Relaxed structures: Fm-3m LiF(100) on F-43m ScNiSb(110)

10 cells of LiF(100) on 3 of ScNiSb(110), with [01-3] along [001]; the film is strained by +2.6% and −3.3% in the plane and +0.5% along its normal. The learned potential PET-MAD placed the film on the substrate, for up to three pairs of terminations. DFT then relaxed up to 6 Å on each side of the interface, with the rest of the substrate held and the rest of the film rigid, and the same atoms of each slab alone.

The interface (90 F, 90 Li, 33 Ni, 33 Sb and 33 Sc atoms), relaxed in r2SCAN+rVV10:
279
Lattice="0 6.0657 0 -12.8674 0 0 0 0 53.76" pbc="T T F"
Sb -8.578 3.015 6.64
Sb -4.289 3.015 6.64
Sb 0 3.015 6.64
Sc -8.578 6.031 6.843
Sc -4.288 6.031 6.843
Sc 0.001 6.031 6.843
Ni -10.723 4.454 6.942
Ni -6.434 4.454 6.942
Ni -2.145 4.454 6.942
Sb -10.723 0.01 8.922
Sb -6.434 0.01 8.922
Sb -2.145 0.01 8.922
Ni -8.578 1.508 8.937
Ni -4.289 1.508 8.937
Ni 0 1.508 8.937
Sc -10.721 3.027 8.893
Sc -6.431 3.027 8.893
Sc -2.142 3.027 8.893
Sc -12.866 0.001 11.057
Sc -8.576 0.001 11.057
Sc -4.287 0.001 11.057
Sb -8.579 3.034 11.055
Sb -4.29 3.034 11.055
Sb -0.001 3.034 11.055
Ni -10.724 4.547 11.058
Ni -6.434 4.547 11.058
Ni -2.145 4.547 11.058
Sb -10.723 0 13.183
Sb -6.434 0 13.183
Sb -2.145 0 13.183
Ni -8.578 1.516 13.183
Ni -4.289 1.516 13.183
Ni 0 1.516 13.183
Sc -10.723 3.033 13.183
Sc -6.434 3.033 13.183
Sc -2.145 3.033 13.183
Sc -8.578 0 15.328
Sc -4.289 0 15.328
Sc 0 0 15.328
Sb -8.578 3.033 15.328
Sb -4.289 3.033 15.328
Sb 0 3.033 15.328
Ni -10.723 4.549 15.328
Ni -6.434 4.549 15.328
Ni -2.145 4.549 15.328
Sb -10.723 0 17.473
Sb -6.434 0 17.473
Sb -2.145 0 17.473
Ni -8.578 1.516 17.473
Ni -4.289 1.516 17.473
Ni 0 1.516 17.473
Sc -10.723 3.033 17.473
Sc -6.434 3.033 17.473
Sc -2.145 3.033 17.473
Sc -8.578 0 19.617
Sc -4.289 0 19.617
Sc 0 0 19.617
Sb -8.578 3.033 19.617
Sb -4.289 3.033 19.617
Sb 0 3.033 19.617
Ni -10.723 4.549 19.617
Ni -6.434 4.549 19.617
Ni -2.145 4.549 19.617
Sb -10.723 0 21.762
Sb -6.434 0 21.762
Sb -2.145 0 21.762
Ni -8.578 1.516 21.762
Ni -4.289 1.516 21.762
Ni 0 1.516 21.762
Sc -10.723 3.033 21.762
Sc -6.434 3.033 21.762
Sc -2.145 3.033 21.762
Sb -12.862 3.018 23.888
Sb -8.573 3.028 23.9
Sb -4.296 3.031 23.893
Ni -10.717 4.549 23.895
Ni -2.146 4.547 23.878
Ni -6.435 4.564 23.91
Sc -12.86 6.044 23.893
Sc -8.572 6.058 23.922
Sc -4.299 6.06 23.912
Sb -2.133 0.015 26.016
Ni -12.86 1.445 25.994
Ni -8.586 1.479 26.031
Ni -4.281 1.487 26.022
Sc -10.73 3.016 26.021
Sc -2.136 3.009 25.998
Sb -10.728 0.008 26.061
Sb -6.431 0.056 26.101
Sc -6.429 3.065 26.053
Ni -2.123 4.431 27.911
Ni -10.751 4.447 28.005
Ni -6.422 4.561 28.057
Sc -4.166 0.008 28.231
Sb -0.018 2.877 28.179
Sb -4.298 3.048 28.183
Sb -8.56 3.055 28.17
Sc -0.023 5.864 28.22
Sc -8.649 0.004 28.263
F -3.373 0.147 30.238
F -9.087 0.253 30.395
F -0.109 5.592 30.374
Li -9.83 2.325 30.798
Li -2.506 4.436 30.791
Li -3.648 2.129 30.908
Li -12.292 3.474 30.946
Li -0.629 1.242 30.998
Li -6.093 3.334 31.039
Li -11.05 5.913 30.993
F -1.681 2.765 31.147
Li -8.554 4.526 31.133
Li -7.296 0.974 31.189
F -11.615 1.653 31.184
F -10.509 4.116 31.166
F -6.74 5.174 31.208
F -5.487 1.513 31.252
F -8.001 2.728 31.324
F -4.242 3.947 31.304
Li -4.941 5.729 31.274
F -0.884 0.961 33.014
Li -1.589 2.82 33.029
F -12.505 3.468 33.04
Li -11.775 1.629 33.098
Li -10.54 4.016 33.102
F -2.179 4.68 33.066
F -11.186 5.853 33.11
F -7.387 0.928 33.205
Li -5.419 1.587 33.166
F -3.468 2.126 33.166
F -9.897 2.179 33.22
Li -7.998 2.781 33.191
F -6.081 3.384 33.249
Li -4.145 3.957 33.16
F -8.661 4.658 33.164
Li -6.729 5.178 33.185
Li -0.275 5.246 33.213
F -4.747 5.82 33.194
Li -9.276 0.392 33.325
Li -2.831 0.363 33.276
F -11.864 1.593 35.14
F -1.538 2.805 35.126
Li -12.491 3.408 35.135
F -0.267 5.236 35.144
F -9.291 0.367 35.207
F -2.806 0.368 35.177
Li -7.329 0.978 35.183
Li -0.892 1.004 35.156
F -5.405 1.573 35.185
Li -9.923 2.211 35.178
Li -3.481 2.187 35.161
F -7.999 2.795 35.19
Li -6.061 3.394 35.177
F -10.582 4.02 35.157
F -4.1 4.006 35.168
Li -8.634 4.609 35.18
Li -2.198 4.603 35.167
F -6.705 5.219 35.188
Li -11.209 5.836 35.162
Li -4.785 5.816 35.168
Li -9.272 0.372 37.165
Li -2.839 0.372 37.165
F -7.342 0.979 37.165
F -0.909 0.979 37.165
Li -11.846 1.586 37.165
Li -5.412 1.586 37.165
F -9.916 2.192 37.165
F -3.482 2.192 37.165
Li -7.986 2.799 37.165
Li -1.552 2.799 37.165
F -12.489 3.405 37.165
F -6.055 3.405 37.165
Li -10.559 4.012 37.165
Li -4.125 4.012 37.165
F -8.629 4.618 37.165
F -2.195 4.618 37.165
Li -6.699 5.225 37.165
Li -0.265 5.225 37.165
F -11.202 5.832 37.165
F -4.769 5.832 37.165
F -9.272 0.372 39.158
F -2.839 0.372 39.158
Li -7.342 0.979 39.158
Li -0.909 0.979 39.158
F -11.846 1.586 39.158
F -5.412 1.586 39.158
Li -9.916 2.192 39.158
Li -3.482 2.192 39.158
F -7.986 2.799 39.158
F -1.552 2.799 39.158
Li -12.489 3.405 39.158
Li -6.055 3.405 39.158
F -10.559 4.012 39.158
F -4.125 4.012 39.158
Li -8.629 4.618 39.158
Li -2.195 4.618 39.158
F -6.699 5.225 39.158
F -0.265 5.225 39.158
Li -11.202 5.832 39.158
Li -4.769 5.832 39.158
Li -9.272 0.372 41.151
Li -2.839 0.372 41.151
F -7.342 0.979 41.151
F -0.909 0.979 41.151
Li -11.846 1.586 41.151
Li -5.412 1.586 41.151
F -9.916 2.192 41.151
F -3.482 2.192 41.151
Li -7.986 2.799 41.151
Li -1.552 2.799 41.151
F -12.489 3.405 41.151
F -6.055 3.405 41.151
Li -10.559 4.012 41.151
Li -4.125 4.012 41.151
F -8.629 4.618 41.151
F -2.195 4.618 41.151
Li -6.699 5.225 41.151
Li -0.265 5.225 41.151
F -11.202 5.832 41.151
F -4.769 5.832 41.151
F -9.272 0.372 43.145
F -2.839 0.372 43.145
Li -7.342 0.979 43.145
Li -0.909 0.979 43.145
F -11.846 1.586 43.145
F -5.412 1.586 43.145
Li -9.916 2.192 43.145
Li -3.482 2.192 43.145
F -7.986 2.799 43.145
F -1.552 2.799 43.145
Li -12.489 3.405 43.145
Li -6.055 3.405 43.145
F -10.559 4.012 43.145
F -4.125 4.012 43.145
Li -8.629 4.618 43.145
Li -2.195 4.618 43.145
F -6.699 5.225 43.145
F -0.265 5.225 43.145
Li -11.202 5.832 43.145
Li -4.769 5.832 43.145
Li -9.265 0.375 45.149
Li -2.831 0.375 45.149
F -7.341 0.979 45.139
F -0.907 0.979 45.139
Li -11.838 1.588 45.149
Li -5.405 1.588 45.149
F -9.914 2.192 45.139
F -3.481 2.192 45.139
Li -7.978 2.801 45.149
Li -1.544 2.801 45.149
F -12.488 3.406 45.139
F -6.054 3.406 45.139
Li -10.552 4.014 45.149
Li -4.118 4.014 45.149
F -8.627 4.619 45.139
F -2.194 4.619 45.139
Li -6.691 5.227 45.149
Li -0.258 5.227 45.149
F -11.201 5.832 45.139
F -4.767 5.832 45.139
Li -7.34 0.978 47.089
Li -0.906 0.978 47.089
Li -9.913 2.191 47.089
Li -3.48 2.191 47.089
Li -12.487 3.405 47.089
Li -6.053 3.405 47.089
Li -8.627 4.618 47.089
Li -2.193 4.618 47.089
Li -11.2 5.831 47.089
Li -4.766 5.831 47.089
F -9.268 0.374 47.171
F -2.835 0.374 47.171
F -11.842 1.587 47.171
F -5.408 1.587 47.171
F -7.982 2.8 47.171
F -1.548 2.8 47.171
F -10.555 4.013 47.171
F -4.122 4.013 47.171
F -6.695 5.226 47.171
F -0.261 5.226 47.171

The strained slab of Fm-3m LiF(100) alone (90 F and 90 Li atoms), relaxed in r2SCAN+rVV10:
180
Lattice="0 6.0657 0 -12.8674 0 0 0 0 30.24" pbc="T T F"
F -9.265 0.374 7.121
F -2.831 0.374 7.121
F -11.838 1.587 7.121
F -5.405 1.587 7.121
F -7.978 2.8 7.121
F -1.545 2.8 7.121
F -10.552 4.013 7.121
F -4.119 4.013 7.121
F -6.691 5.226 7.121
F -0.258 5.226 7.121
Li -7.335 0.98 7.181
Li -0.902 0.979 7.18
Li -9.909 2.192 7.181
Li -3.475 2.192 7.18
Li -12.482 3.406 7.181
Li -6.049 3.406 7.181
Li -8.622 4.62 7.181
Li -2.188 4.619 7.181
Li -11.196 5.832 7.181
Li -4.765 5.832 7.18
Li -9.267 0.373 9.128
Li -2.833 0.373 9.126
F -7.335 0.98 9.139
F -0.901 0.98 9.139
Li -11.841 1.586 9.127
Li -5.406 1.586 9.127
F -9.909 2.193 9.139
F -3.475 2.193 9.138
Li -7.981 2.799 9.126
Li -1.547 2.799 9.126
F -12.482 3.407 9.138
F -6.048 3.407 9.139
Li -10.554 4.012 9.126
Li -4.12 4.013 9.126
F -8.622 4.62 9.139
F -2.188 4.62 9.139
Li -6.694 5.225 9.128
Li -0.26 5.225 9.127
F -11.195 5.833 9.139
F -4.762 5.833 9.139
F -9.266 0.374 11.132
F -2.832 0.374 11.132
Li -7.337 0.98 11.133
Li -0.904 0.98 11.133
F -11.839 1.587 11.132
F -5.406 1.587 11.132
Li -9.911 2.193 11.133
Li -3.477 2.193 11.133
F -7.979 2.8 11.132
F -1.545 2.8 11.132
Li -12.485 3.406 11.133
Li -6.051 3.406 11.133
F -10.553 4.013 11.132
F -4.119 4.013 11.132
Li -8.625 4.619 11.133
Li -2.192 4.619 11.133
F -6.692 5.227 11.132
F -0.259 5.226 11.132
Li -11.198 5.832 11.132
Li -4.764 5.832 11.132
Li -9.267 0.374 13.129
Li -2.834 0.374 13.129
F -7.337 0.981 13.129
F -0.903 0.981 13.129
Li -11.841 1.587 13.129
Li -5.407 1.587 13.129
F -9.911 2.194 13.129
F -3.477 2.194 13.129
Li -7.98 2.8 13.129
Li -1.547 2.8 13.129
F -12.484 3.407 13.129
F -6.05 3.407 13.129
Li -10.554 4.013 13.129
Li -4.12 4.013 13.129
F -8.624 4.62 13.129
F -2.19 4.62 13.129
Li -6.694 5.227 13.129
Li -0.26 5.227 13.129
F -11.197 5.833 13.129
F -4.764 5.833 13.129
F -9.267 0.374 15.122
F -2.834 0.374 15.122
Li -7.337 0.981 15.122
Li -0.903 0.981 15.122
F -11.841 1.587 15.122
F -5.407 1.587 15.122
Li -9.911 2.194 15.122
Li -3.477 2.194 15.122
F -7.98 2.8 15.122
F -1.547 2.8 15.122
Li -12.484 3.407 15.122
Li -6.05 3.407 15.122
F -10.554 4.013 15.122
F -4.12 4.013 15.122
Li -8.624 4.62 15.122
Li -2.19 4.62 15.122
F -6.694 5.227 15.122
F -0.26 5.227 15.122
Li -11.197 5.833 15.122
Li -4.764 5.833 15.122
Li -9.267 0.374 17.115
Li -2.834 0.374 17.115
F -7.337 0.981 17.115
F -0.903 0.981 17.115
Li -11.841 1.587 17.115
Li -5.407 1.587 17.115
F -9.911 2.194 17.115
F -3.477 2.194 17.115
Li -7.98 2.8 17.115
Li -1.547 2.8 17.115
F -12.484 3.407 17.115
F -6.05 3.407 17.115
Li -10.554 4.013 17.115
Li -4.12 4.013 17.115
F -8.624 4.62 17.115
F -2.19 4.62 17.115
Li -6.694 5.227 17.115
Li -0.26 5.227 17.115
F -11.197 5.833 17.115
F -4.764 5.833 17.115
F -9.267 0.374 19.109
F -2.834 0.374 19.109
Li -7.337 0.981 19.109
Li -0.903 0.981 19.109
F -11.841 1.587 19.109
F -5.407 1.587 19.109
Li -9.911 2.194 19.109
Li -3.477 2.194 19.109
F -7.98 2.8 19.109
F -1.547 2.8 19.109
Li -12.484 3.407 19.109
Li -6.05 3.407 19.109
F -10.554 4.013 19.109
F -4.12 4.013 19.109
Li -8.624 4.62 19.109
Li -2.19 4.62 19.109
F -6.694 5.227 19.109
F -0.26 5.227 19.109
Li -11.197 5.833 19.109
Li -4.764 5.833 19.109
Li -9.26 0.376 21.113
Li -2.826 0.376 21.113
F -7.336 0.981 21.104
F -0.902 0.981 21.104
Li -11.833 1.589 21.113
Li -5.4 1.589 21.113
F -9.909 2.194 21.104
F -3.475 2.194 21.104
Li -7.973 2.803 21.113
Li -1.539 2.803 21.113
F -12.483 3.407 21.104
F -6.049 3.407 21.104
Li -10.546 4.016 21.113
Li -4.113 4.016 21.113
F -8.622 4.62 21.104
F -2.189 4.62 21.104
Li -6.686 5.229 21.113
Li -0.253 5.229 21.113
F -11.196 5.834 21.104
F -4.762 5.834 21.104
F -9.263 0.375 23.135
F -2.83 0.375 23.135
Li -7.335 0.98 23.053
Li -0.901 0.98 23.053
F -11.837 1.589 23.135
F -5.403 1.589 23.135
Li -9.908 2.193 23.053
Li -3.474 2.193 23.053
F -7.977 2.802 23.135
F -1.543 2.802 23.135
Li -12.482 3.406 23.053
Li -6.048 3.406 23.053
F -10.55 4.015 23.135
F -4.117 4.015 23.135
Li -8.621 4.619 23.053
Li -2.188 4.619 23.053
F -6.69 5.228 23.135
F -0.256 5.228 23.135
Li -11.195 5.832 23.053
Li -4.761 5.832 23.053
